Relaxed structures: Fm-3m Pd(111) on Fd-3m ZrW2(111)

4 cells of Pd(111) on 1 of ZrW2(111), with [01-1] along [10-1]; the film is strained by −2.4% and −2.4% in the plane and +2.6% along its normal. The learned potential PET-MAD placed the film on the substrate, for up to three pairs of terminations. DFT then relaxed up to 6 Å on each side of the interface, with the rest of the substrate held and the rest of the film rigid, and the same atoms of each slab alone.

The interface (Pd24W12Zr6), relaxed in r2SCAN+rVV10:
42
Lattice="5.3788 0 0 -2.6894 4.6582 0 0 0 38.4" pbc="T T F"
Zr 2.7 1.557 6.696
W 0.01 0.001 7.193
Zr 0.014 3.105 7.681
W 1.354 0.778 9.268
W 4.036 0.78 9.272
W 2.696 3.099 9.271
Zr 0.003 3.104 10.93
W 2.692 1.552 11.47
Zr 0 0 12.028
W 2.687 0.004 13.678
W 1.347 2.329 13.677
W 4.03 2.33 13.678
Zr 5.375 0.003 15.316
W -0.002 3.108 15.856
Zr 2.687 1.555 16.479
W -0.001 1.522 18.029
W -1.38 3.903 18.024
W 1.372 3.899 18.029
Pd 1.353 0.784 20.198
Pd 4.026 0.782 20.201
Pd -0.002 3.108 20.211
Pd 2.688 3.096 20.198
Pd 0.017 1.544 22.547
Pd 2.705 1.545 22.546
Pd -1.329 3.874 22.545
Pd 1.362 3.874 22.547
Pd -1.337 2.325 24.856
Pd 1.353 2.326 24.856
Pd -2.679 4.654 24.865
Pd 0.009 4.656 24.856
Pd 1.328 0.788 27.16
Pd 4.017 0.788 27.16
Pd -0.017 3.117 27.16
Pd 2.673 3.117 27.16
Pd -0.013 1.563 29.445
Pd 2.677 1.563 29.445
Pd -1.357 3.893 29.445
Pd 1.332 3.893 29.445
Pd 2.675 0.013 31.757
Pd 5.364 0.013 31.757
Pd 1.33 2.342 31.757
Pd 4.02 2.342 31.757

The strained slab of Fm-3m Pd(111) alone (Pd24), relaxed in r2SCAN+rVV10:
24
Lattice="5.3788 0 0 -2.6894 4.6582 0 0 0 25.6" pbc="T T F"
Pd 1.367 0.766 7.037
Pd 4.056 0.766 7.037
Pd 0.022 3.095 7.036
Pd 2.711 3.095 7.037
Pd 0.013 1.548 9.346
Pd 2.703 1.548 9.347
Pd -1.331 3.877 9.346
Pd 1.358 3.877 9.346
Pd -1.335 2.326 11.643
Pd 1.354 2.326 11.643
Pd -2.68 4.655 11.643
Pd 0.009 4.655 11.643
Pd 1.347 0.779 13.939
Pd 4.037 0.779 13.939
Pd 0.002 3.108 13.939
Pd 2.692 3.108 13.939
Pd 0.006 1.554 16.223
Pd 2.696 1.554 16.223
Pd -1.338 3.883 16.223
Pd 1.351 3.883 16.223
Pd 0.005 0.004 18.535
Pd 2.694 0.004 18.535
Pd -1.34 2.333 18.535
Pd 1.349 2.333 18.535

The interface (Pd24W12Zr6), relaxed in r2SCAN+rVV10:
42
Lattice="5.3788 0 0 -2.6894 4.6582 0 0 0 38.4" pbc="T T F"
W 1.327 0.755 6.8
W 4.061 0.757 6.803
W 2.691 3.127 6.802
Zr 0.003 3.102 8.268
W 2.693 1.551 8.904
Zr -2.688 4.655 9.428
W -1.342 2.329 11.084
W 1.347 2.329 11.085
W 0.002 4.655 11.083
Zr 0 0 12.74
W 0.002 3.106 13.288
Zr 2.689 1.554 13.838
W 0.004 1.553 15.482
W -1.34 3.883 15.481
W 1.349 3.883 15.482
Zr 2.692 1.556 17.129
W 0.005 0.003 17.678
Zr 0.005 3.105 18.075
Pd 1.381 0.797 19.769
Pd 4.045 0.802 19.77
Pd 2.718 3.109 19.784
Pd 0.037 3.119 20.498
Pd -0.012 0.058 22.223
Pd 2.68 0.095 22.484
Pd 1.378 2.36 22.534
Pd 3.991 2.365 22.494
Pd -1.355 3.942 24.743
Pd -0.004 1.597 24.755
Pd 2.692 1.604 24.806
Pd 1.351 3.944 24.753
Pd 1.363 0.819 27.067
Pd 4.053 0.819 27.067
Pd 0.019 3.148 27.067
Pd 2.708 3.148 27.067
Pd 0.02 0.039 29.351
Pd 2.709 0.039 29.351
Pd -1.325 2.368 29.351
Pd 1.365 2.368 29.351
Pd 0.021 1.594 31.663
Pd 2.711 1.594 31.663
Pd -1.324 3.923 31.663
Pd 1.366 3.923 31.663

The interface (Pd24W12Zr6), relaxed in r2SCAN+rVV10:
42
Lattice="5.3788 0 0 -2.6894 4.6582 0 0 0 40.32" pbc="T T F"
W 0.005 0.005 7.295
Zr 0.01 3.108 7.776
W 1.359 0.78 9.268
W 4.031 0.781 9.272
W 2.696 3.092 9.272
Zr 0.002 3.103 10.925
W 2.693 1.552 11.483
Zr -2.688 4.655 12.016
W 2.689 0 13.678
W -1.345 2.329 13.678
W 1.345 2.329 13.678
Zr -2.683 4.655 15.323
W 0.003 3.104 15.858
Zr 2.698 1.548 16.432
W 0.014 1.52 18.029
W 1.38 3.887 18.028
W -1.356 3.889 18.102
Zr 2.692 1.552 19.716
Pd 0.231 2.974 20.304
Pd 5.142 0.136 20.353
Pd 2.036 0.372 21.848
Pd 3.394 2.706 21.848
Pd 0.032 1.534 23.284
Pd 1.379 3.866 23.268
Pd 2.734 1.529 24.134
Pd -1.306 3.861 24.154
Pd 4.892 0.282 25.947
Pd 0.857 2.613 25.925
Pd 2.224 0.274 26.373
Pd 3.567 2.597 26.373
Pd 0.841 1.069 28.532
Pd 3.531 1.069 28.532
Pd -0.503 3.398 28.532
Pd 2.186 3.398 28.532
Pd -0.5 1.844 30.816
Pd 2.19 1.844 30.816
Pd -1.844 4.173 30.816
Pd 0.845 4.173 30.816
Pd 2.188 0.294 33.128
Pd 4.878 0.294 33.128
Pd 0.844 2.623 33.128
Pd 3.533 2.623 33.128
